Relaxed structures: P42/mnm CrO2(110) on F-43m CdSe(110)

3 cells of CrO2(110) on 2 of CdSe(110), with [1-10] along [001]; the film is strained by −1.1% and −1.9% in the plane and +1.7% along its normal. The learned potential PET-MAD placed the film on the substrate, for up to three pairs of terminations. DFT then relaxed up to 6 Å on each side of the interface, with the rest of the substrate held and the rest of the film rigid, and the same atoms of each slab alone.

The interface (22 Cd, 24 Cr, 48 O and 22 Se atoms), relaxed in r2SCAN+rVV10:
116
Lattice="0 6.1109 0 -8.6421 0 0 0 0 50.4" pbc="T T F"
Se -6.476 1.693 7.593
Se -2.155 1.693 7.593
Cd -8.637 0.479 8.325
Cd -4.316 0.479 8.325
Cd -6.477 3.071 9.817
Cd -2.156 3.071 9.817
Se -8.639 4.598 9.987
Se -4.318 4.598 9.987
Cd -8.637 0.041 12.144
Cd -4.316 0.041 12.144
Se -6.477 1.574 12.055
Se -2.156 1.574 12.055
Cd -6.482 3.055 14.249
Cd -2.16 3.055 14.249
Se -4.321 4.583 14.249
Se 0 4.583 14.249
Cd -4.321 0 16.41
Cd 0 0 16.41
Se -6.482 1.528 16.41
Se -2.16 1.528 16.41
Cd -6.482 3.055 18.57
Cd -2.16 3.055 18.57
Se -4.321 4.583 18.57
Se 0 4.583 18.57
Cd -4.321 0 20.731
Cd 0 0 20.731
Se -6.482 1.528 20.731
Se -2.16 1.528 20.731
Cd -6.482 3.055 22.891
Cd -2.16 3.055 22.891
Se -4.321 4.583 22.891
Se 0 4.583 22.891
Cd -0.001 0.1 24.981
Cd -4.326 6.11 25.031
Se -6.456 1.561 25.079
Se -2.191 1.557 25.075
Se -0.004 4.535 27.022
Se -4.325 4.587 27.184
Cd -6.491 3.082 27.287
Cd -2.16 3.08 27.278
Cd -4.326 0.211 29.167
Cd -0.014 5.906 29.209
Se -6.635 1.536 29.397
Se -2.023 1.546 29.397
O -7.2 4.777 30.817
O -4.316 4.829 30.798
O -1.43 4.777 30.817
O -8.638 0.517 31.948
O -8.638 2.891 31.949
O -5.706 2.901 32.022
O -2.924 2.903 32.024
Cr -8.636 4.738 32.027
Cr -5.76 4.753 31.973
Cr -2.871 4.753 31.972
O -5.708 0.519 32.069
O -2.923 0.518 32.07
Cr -7.179 1.71 32.071
Cr -1.452 1.711 32.075
Cr -4.315 1.713 32.299
O -7.193 4.761 33.281
O -4.316 4.755 33.273
O -1.438 4.76 33.28
O -7.206 1.728 33.936
O -1.424 1.728 33.936
O -4.317 1.737 34.014
Cr -4.316 4.778 35.143
Cr -8.636 1.729 35.174
Cr -5.784 1.726 35.235
Cr -2.848 1.726 35.235
O -8.637 3.574 35.182
O -5.758 3.572 35.183
O -2.874 3.571 35.182
Cr -7.195 4.781 35.164
Cr -1.436 4.781 35.163
O -8.637 5.987 35.175
O -5.755 5.988 35.171
O -2.877 5.989 35.17
O -7.197 1.724 36.413
O -4.316 1.724 36.413
O -1.435 1.724 36.413
O -7.197 4.779 37.08
O -4.316 4.779 37.08
O -1.435 4.779 37.08
O -8.637 0.518 38.331
O -5.756 0.518 38.331
O -2.876 0.518 38.331
Cr -7.197 1.724 38.331
Cr -4.316 1.724 38.331
Cr -1.435 1.724 38.331
O -8.637 2.93 38.331
O -5.756 2.93 38.331
O -2.876 2.93 38.331
Cr -8.637 4.779 38.331
Cr -5.756 4.779 38.331
Cr -2.876 4.779 38.331
O -7.197 4.779 39.582
O -4.316 4.779 39.582
O -1.435 4.779 39.582
O -7.197 1.724 40.249
O -4.316 1.724 40.249
O -1.435 1.724 40.249
Cr -8.637 1.724 41.499
Cr -5.756 1.724 41.499
Cr -2.876 1.724 41.499
O -8.637 3.573 41.499
O -5.756 3.573 41.499
O -2.876 3.573 41.499
Cr -7.197 4.779 41.499
Cr -4.316 4.779 41.499
Cr -1.435 4.779 41.499
O -8.637 5.985 41.499
O -5.756 5.985 41.499
O -2.876 5.985 41.499
O -7.197 1.724 42.75
O -4.316 1.724 42.75
O -1.435 1.724 42.75

The strained slab of P42/mnm CrO2(110) alone (24 Cr and 48 O atoms), relaxed in r2SCAN+rVV10:
72
Lattice="0 6.1109 0 -8.6421 0 0 0 0 25.6" pbc="T T F"
O -7.204 4.799 6.917
O -4.323 4.799 6.917
O -1.442 4.799 6.917
O -5.764 0.573 8.001
O -2.884 0.573 8.001
O -0.003 0.573 8.001
O -5.764 2.914 8.001
O -2.884 2.914 8.001
O -0.003 2.914 8.001
Cr -5.776 4.799 7.955
Cr -2.895 4.799 7.956
Cr -0.014 4.799 7.955
Cr -7.202 1.744 8.26
Cr -4.321 1.744 8.26
Cr -1.441 1.744 8.26
O -7.209 4.8 9.318
O -4.329 4.8 9.318
O -1.448 4.8 9.318
O -7.203 1.744 10.015
O -4.322 1.744 10.015
O -1.442 1.744 10.015
O -5.764 3.591 11.226
O -2.883 3.591 11.226
O -0.002 3.591 11.226
Cr -7.203 4.799 11.19
Cr -4.322 4.799 11.19
Cr -1.441 4.799 11.19
O -5.764 6.008 11.226
O -2.883 6.008 11.226
O -0.002 6.008 11.226
Cr -5.764 1.744 11.288
Cr -2.883 1.744 11.288
Cr -0.003 1.744 11.288
O -7.205 1.744 12.466
O -4.324 1.744 12.466
O -1.443 1.744 12.466
O -7.205 4.799 13.134
O -4.324 4.799 13.134
O -1.443 4.799 13.134
O -5.764 0.538 14.384
O -2.884 0.538 14.384
O -0.003 0.538 14.384
Cr -7.205 1.744 14.384
Cr -4.324 1.744 14.384
Cr -1.443 1.744 14.384
O -5.764 2.95 14.384
O -2.884 2.95 14.384
O -0.003 2.95 14.384
Cr -5.764 4.799 14.384
Cr -2.884 4.799 14.384
Cr -0.003 4.799 14.384
O -7.205 4.799 15.635
O -4.324 4.799 15.635
O -1.443 4.799 15.635
O -7.205 1.744 16.302
O -4.324 1.744 16.302
O -1.443 1.744 16.302
Cr -5.764 1.744 17.553
Cr -2.884 1.744 17.553
Cr -0.003 1.744 17.553
O -5.764 3.593 17.553
O -2.884 3.593 17.553
O -0.003 3.593 17.553
Cr -7.205 4.799 17.553
Cr -4.324 4.799 17.553
Cr -1.443 4.799 17.553
O -5.764 6.005 17.553
O -2.884 6.005 17.553
O -0.003 6.005 17.553
O -7.205 1.744 18.803
O -4.324 1.744 18.803
O -1.443 1.744 18.803
